Relaxed surfaces of AlMg2Ag5 (P4/mmm)

Miller indices refer to the conventional cell with roughly a = 4.6 Å, c = 6.5 Å. A slab's termination, or an adsorbate's site, needn't be the most stable one. Unless it was free, the lattice is the bulk crystal's, which may come from another functional.

A (112) slab (20 Ag, 4 Al and 8 Mg atoms), relaxed in RPBE:
32
Lattice="6.5719 0 0 0 9.4623 0 0 0 21.6135" pbc="T T F"
Ag 1.809 0.05 7.006
Ag 4.763 0.05 7.006
Ag 1.578 4.989 7.236
Ag 4.994 4.989 7.236
Mg 0 2.426 7.338
Al 3.286 7.205 7.34
Ag 3.286 2.564 7.411
Mg 0 7.348 7.369
Ag 0 0.146 9.32
Mg 3.286 4.86 9.446
Mg 3.286 0.234 9.471
Al 0 4.974 9.575
Ag 1.556 2.614 9.803
Ag 5.016 2.614 9.803
Ag 1.709 7.23 9.793
Ag 4.863 7.23 9.793
Ag 1.577 0.283 11.82
Ag 4.995 0.283 11.82
Ag 1.73 4.9 11.811
Ag 4.842 4.9 11.811
Al 3.286 2.539 12.038
Mg 0 7.279 12.142
Mg 0 2.654 12.168
Ag 3.286 7.368 12.294
Mg 3.286 0.166 14.245
Ag 0 4.95 14.202
Al 0 0.308 14.273
Mg 3.286 5.087 14.276
Ag 1.708 2.525 14.378
Ag 4.864 2.525 14.378
Ag 1.477 7.464 14.608
Ag 5.095 7.464 14.608

A (112) slab with O added as an adsorbate (20 Ag, 4 Al, 8 Mg and 1 O atoms), relaxed in RPBE with the first 16 atoms held:
33
Lattice="6.5719 0 0 0 9.4623 0 0 0 21.6135" pbc="T T F"
Ag 1.809 0.05 5.756
Ag 4.763 0.05 5.756
Ag 1.578 4.989 5.986
Ag 4.994 4.989 5.986
Mg 0 2.426 6.088
Al 3.286 7.205 6.09
Mg 0 7.348 6.119
Ag 3.286 2.564 6.161
Ag 0 0.146 8.07
Mg 3.286 0.234 8.221
Mg 3.286 4.86 8.196
Al 0 4.974 8.325
Ag 1.709 7.23 8.543
Ag 4.863 7.23 8.543
Ag 1.556 2.614 8.553
Ag 5.016 2.614 8.553
Ag 4.843 4.922 10.514
Ag 1.564 0.319 10.574
Ag 5.009 0.294 10.64
Ag 1.738 4.916 10.57
Al 3.3 2.533 10.761
Mg 6.567 2.683 10.931
Mg 0.014 7.285 10.897
Ag 3.257 7.423 11.041
Ag 6.472 4.992 12.95
Mg 3.408 5.17 13.044
Ag 4.833 2.583 13.117
Ag 1.831 2.83 13.081
Mg 3.229 0.227 13.23
Al 6.49 0.409 13.164
Ag 5.08 7.538 13.314
Ag 1.513 7.29 13.388
O 1.449 0.354 14.002

A (112) slab with O2H added as an adsorbate (20 Ag, 4 Al, 1 H, 8 Mg and 2 O atoms), relaxed in RPBE with the first 16 atoms held:
35
Lattice="6.5719 0 0 0 9.4623 0 0 0 21.6135" pbc="T T F"
Ag 1.809 0.05 5.756
Ag 4.763 0.05 5.756
Ag 1.578 4.989 5.986
Ag 4.994 4.989 5.986
Mg 0 2.426 6.088
Al 3.286 7.205 6.09
Mg 0 7.348 6.119
Ag 3.286 2.564 6.161
Ag 0 0.146 8.07
Mg 3.286 0.234 8.221
Mg 3.286 4.86 8.196
Al 0 4.974 8.325
Ag 1.709 7.23 8.543
Ag 4.863 7.23 8.543
Ag 1.556 2.614 8.553
Ag 5.016 2.614 8.553
Ag 4.886 4.889 10.494
Ag 1.638 0.251 10.648
Ag 1.699 4.865 10.628
Al 3.287 2.514 10.683
Ag 4.887 0.227 10.798
Mg 6.546 2.577 10.897
Mg 0.016 7.281 10.883
Ag 3.273 7.301 11.017
Ag 1.857 2.713 13
Ag 6.412 4.796 12.961
Mg 3.463 4.994 12.997
Al 6.535 0.346 13.131
Ag 4.74 2.363 13.062
Ag 1.476 7.107 13.293
Ag 5.197 7.436 13.273
Mg 3.154 0.172 14.069
O 1.301 0.673 14.184
O 3.407 7.874 14.855
H 3.459 7.596 15.783

A (112) slab with O2H added as an adsorbate (20 Ag, 4 Al, 1 H, 8 Mg and 2 O atoms), relaxed in RPBE with the first 16 atoms held:
35
Lattice="6.5719 0 0 0 9.4623 0 0 0 21.6135" pbc="T T F"
Ag 1.809 0.05 5.756
Ag 4.763 0.05 5.756
Ag 1.578 4.989 5.986
Ag 4.994 4.989 5.986
Mg 0 2.426 6.088
Al 3.286 7.205 6.09
Mg 0 7.348 6.119
Ag 3.286 2.564 6.161
Ag 0 0.146 8.07
Mg 3.286 0.234 8.221
Mg 3.286 4.86 8.196
Al 0 4.974 8.325
Ag 1.709 7.23 8.543
Ag 4.863 7.23 8.543
Ag 1.556 2.614 8.553
Ag 5.016 2.614 8.553
Ag 1.547 0.275 10.545
Ag 5.014 0.302 10.503
Ag 4.784 4.851 10.599
Ag 1.774 4.941 10.693
Al 3.255 2.54 10.813
Mg 6.5 7.253 10.873
Mg 0.104 2.686 10.97
Ag 3.328 7.382 11.045
Al 6.415 0.262 12.926
Ag 6.524 5.016 12.883
Mg 3.233 0.26 12.957
Ag 4.844 2.521 13.04
Ag 1.458 7.595 13.222
Mg 3.152 5.035 13.462
Ag 5.084 7.623 13.585
Ag 1.229 2.26 13.675
O 4.827 5.563 14.179
O 1.78 4.276 14.604
H 1.546 4.426 15.531

A (112) slab with O2H added as an adsorbate (20 Ag, 4 Al, 1 H, 8 Mg and 2 O atoms), relaxed in RPBE with the first 16 atoms held:
35
Lattice="6.5719 0 0 0 9.4623 0 0 0 21.6135" pbc="T T F"
Ag 1.809 0.05 5.756
Ag 4.763 0.05 5.756
Ag 1.578 4.989 5.986
Ag 4.994 4.989 5.986
Mg 0 2.426 6.088
Al 3.286 7.205 6.09
Mg 0 7.348 6.119
Ag 3.286 2.564 6.161
Ag 0 0.146 8.07
Mg 3.286 0.234 8.221
Mg 3.286 4.86 8.196
Al 0 4.974 8.325
Ag 1.709 7.23 8.543
Ag 4.863 7.23 8.543
Ag 1.556 2.614 8.553
Ag 5.016 2.614 8.553
Ag 5.021 0.286 10.489
Ag 1.563 0.285 10.573
Ag 4.782 4.863 10.605
Ag 1.78 4.929 10.687
Al 3.262 2.536 10.836
Mg 0.04 2.693 10.917
Mg 6.505 7.257 10.885
Ag 3.335 7.37 11.053
Mg 3.381 0.19 12.95
Ag 6.546 5.013 12.878
Al 6.461 0.336 12.962
Ag 4.868 2.544 13.082
Ag 1.488 7.646 13.221
Ag 1.59 2.328 13.275
Mg 3.22 5.147 13.483
Ag 5.193 7.643 13.653
O 4.905 5.585 14.237
O 1.792 4.342 14.503
H 1.517 4.36 15.43

A (112) slab with O2H added as an adsorbate (20 Ag, 4 Al, 1 H, 8 Mg and 2 O atoms), relaxed in RPBE with the first 16 atoms held:
35
Lattice="6.5719 0 0 0 9.4623 0 0 0 21.6135" pbc="T T F"
Ag 1.809 0.05 5.756
Ag 4.763 0.05 5.756
Ag 1.578 4.989 5.986
Ag 4.994 4.989 5.986
Mg 0 2.426 6.088
Al 3.286 7.205 6.09
Mg 0 7.348 6.119
Ag 3.286 2.564 6.161
Ag 0 0.146 8.07
Mg 3.286 0.234 8.221
Mg 3.286 4.86 8.196
Al 0 4.974 8.325
Ag 1.709 7.23 8.543
Ag 4.863 7.23 8.543
Ag 1.556 2.614 8.553
Ag 5.016 2.614 8.553
Ag 1.585 0.36 10.637
Ag 4.935 0.244 10.687
Al 3.309 2.541 10.729
Ag 1.794 4.84 10.683
Ag 4.757 4.974 10.723
Mg 6.498 2.695 10.913
Mg 0.186 7.29 10.852
Ag 3.185 7.391 10.878
Ag 0.006 4.974 12.939
Ag 5.132 7.481 12.918
Al 6.497 0.379 13.002
Ag 1.658 2.427 13.092
Ag 4.799 2.406 13.174
Mg 3.04 9.284 13.251
Mg 3.017 5.636 13.466
O 3.108 7.495 14.109
Ag 0.87 7.671 14.208
O 3.265 3.928 14.384
H 3.262 3.791 15.344
